Relaxed structures: Fm-3m Xe(110) on P4/nmm LaCuOSe(100)

4 cells of Xe(110) on 3 of LaCuOSe(100), with [1-10] along [001]; the film is strained by +1.1% and −0.9% in the plane and +0.5% along its normal. The learned potential PET-MAD placed the film on the substrate, for up to three pairs of terminations. DFT then relaxed up to 6 Å on each side of the interface, with the rest of the substrate held and the rest of the film rigid, and the same atoms of each slab alone.

The interface (Cu27La27O27Se27Xe36), relaxed in r2SCAN+rVV10:
144
Lattice="0 8.7482 0 -12.1277 0 0 0 0 50.4" pbc="T T F"
Se -10.101 7.376 6.699
Se -6.059 7.376 6.699
Se -2.016 7.376 6.699
O -12.126 3.959 6.763
O -8.083 3.959 6.763
O -4.041 3.959 6.763
La -10.105 2.94 6.942
La -6.062 2.94 6.942
La -2.02 2.94 6.942
Cu -12.121 8.452 7.292
Cu -8.078 8.452 7.292
Cu -4.035 8.452 7.292
La -8.084 5.516 8.629
La -4.042 5.516 8.629
La 0.001 5.516 8.629
O -10.106 4.322 8.729
O -6.063 4.322 8.729
O -2.021 4.322 8.729
Se -12.123 1.455 8.936
Se -8.08 1.455 8.936
Se -4.037 1.455 8.936
Cu -10.1 8.581 8.886
Cu -6.057 8.581 8.886
Cu -2.015 8.581 8.886
O -8.084 4.395 10.778
O -4.042 4.395 10.778
O 0.001 4.395 10.778
La -10.106 3.161 10.857
La -6.063 3.161 10.857
La -2.021 3.161 10.857
Se -10.103 7.193 10.861
Se -6.061 7.193 10.861
Se -2.018 7.193 10.861
Cu -12.123 8.653 10.88
Cu -8.08 8.653 10.88
Cu -4.038 8.653 10.88
Cu -10.106 0 12.842
Cu -6.064 0 12.842
Cu -2.021 0 12.842
Se -8.085 1.47 12.842
Se -4.043 1.47 12.842
Se 0 1.47 12.842
O -10.106 4.374 12.842
O -6.064 4.374 12.842
O -2.021 4.374 12.842
La -8.085 5.61 12.842
La -4.043 5.61 12.842
La 0 5.61 12.842
Cu -8.085 0 14.863
Cu -4.043 0 14.863
Cu 0 0 14.863
La -10.106 3.139 14.863
La -6.064 3.139 14.863
La -2.021 3.139 14.863
O -8.085 4.374 14.863
O -4.043 4.374 14.863
O 0 4.374 14.863
Se -10.106 7.278 14.863
Se -6.064 7.278 14.863
Se -2.021 7.278 14.863
Cu -10.106 0 16.884
Cu -6.064 0 16.884
Cu -2.021 0 16.884
Se -8.085 1.47 16.884
Se -4.043 1.47 16.884
Se 0 1.47 16.884
O -10.106 4.374 16.884
O -6.064 4.374 16.884
O -2.021 4.374 16.884
La -8.085 5.61 16.884
La -4.043 5.61 16.884
La 0 5.61 16.884
La -10.106 3.156 18.884
La -6.065 3.156 18.884
La -2.022 3.152 18.884
Se -10.105 7.202 18.852
Se -6.066 7.202 18.851
Se -2.021 7.205 18.863
Cu -8.085 8.672 18.879
Cu -4.044 8.668 18.872
Cu 0.001 8.667 18.872
O -8.085 4.4 18.96
O -4.043 4.396 18.961
O -0.001 4.396 18.961
Se -8.086 1.521 20.784
Se -4.043 1.497 20.795
Se -0.001 1.497 20.796
Cu -10.117 8.577 20.81
Cu -6.058 8.578 20.809
Cu -2.023 8.559 20.838
O -10.105 4.305 21.024
O -6.067 4.306 21.024
O -2.022 4.3 21.02
La -8.086 5.511 21.117
La -4.042 5.507 21.114
La -0.002 5.507 21.113
Cu -4.044 8.449 22.374
Cu -0.003 8.447 22.374
Cu -8.088 8.487 22.351
La -10.108 2.936 22.823
La -6.064 2.935 22.823
La -2.022 2.929 22.819
O -8.086 3.939 23.027
O -4.037 3.95 22.992
O -0.008 3.95 22.992
Se -10.089 7.421 22.992
Se -6.086 7.422 22.989
Se -2.024 7.429 23.051
Xe -11.705 1.2 25.792
Xe -4.5 1.215 25.805
Xe -11.469 5.532 26.093
Xe -4.774 5.491 26.085
Xe -8.118 7.813 27.469
Xe -8.122 3.348 27.722
Xe -2.051 7.747 28.324
Xe -2.038 3.368 28.396
Xe -11.012 1.185 30.244
Xe -5.227 1.157 30.216
Xe -11.015 5.583 30.313
Xe -5.194 5.562 30.312
Xe -8.105 3.377 32.497
Xe -2.041 3.377 32.497
Xe -8.105 7.751 32.497
Xe -2.041 7.751 32.497
Xe -11.136 1.19 34.673
Xe -5.073 1.19 34.673
Xe -11.136 5.564 34.673
Xe -5.073 5.564 34.673
Xe -8.105 3.377 36.848
Xe -2.041 3.377 36.848
Xe -8.105 7.751 36.848
Xe -2.041 7.751 36.848
Xe -11.148 1.176 39.095
Xe -5.085 1.176 39.095
Xe -11.148 5.551 39.095
Xe -5.085 5.551 39.095
Xe -8.124 3.375 41.312
Xe -2.061 3.375 41.312
Xe -8.124 7.749 41.312
Xe -2.061 7.749 41.312
Xe -11.153 1.215 43.584
Xe -5.089 1.215 43.584
Xe -11.153 5.589 43.584
Xe -5.089 5.589 43.584

The strained slab of Fm-3m Xe(110) alone (Xe36), relaxed in r2SCAN+rVV10:
36
Lattice="0 8.7482 0 -12.1277 0 0 0 0 32" pbc="T T F"
Xe -11.15 1.192 7.099
Xe -5.084 1.196 7.095
Xe -11.144 5.568 7.095
Xe -5.078 5.571 7.101
Xe -8.113 3.378 9.363
Xe -2.049 3.388 9.364
Xe -8.113 7.752 9.368
Xe -2.048 7.761 9.365
Xe -11.137 1.195 11.574
Xe -5.07 1.195 11.572
Xe -11.137 5.567 11.572
Xe -5.074 5.567 11.576
Xe -8.098 3.377 13.818
Xe -2.034 3.377 13.818
Xe -8.098 7.751 13.818
Xe -2.034 7.751 13.818
Xe -11.129 1.19 15.994
Xe -5.066 1.19 15.994
Xe -11.129 5.564 15.994
Xe -5.066 5.564 15.994
Xe -8.098 3.377 18.169
Xe -2.034 3.377 18.169
Xe -8.098 7.751 18.169
Xe -2.034 7.751 18.169
Xe -11.141 1.177 20.416
Xe -5.077 1.177 20.416
Xe -11.141 5.551 20.416
Xe -5.077 5.551 20.416
Xe -8.117 3.375 22.633
Xe -2.053 3.375 22.633
Xe -8.117 7.749 22.633
Xe -2.053 7.749 22.633
Xe -11.146 1.215 24.905
Xe -5.082 1.215 24.905
Xe -11.146 5.589 24.905
Xe -5.082 5.589 24.905
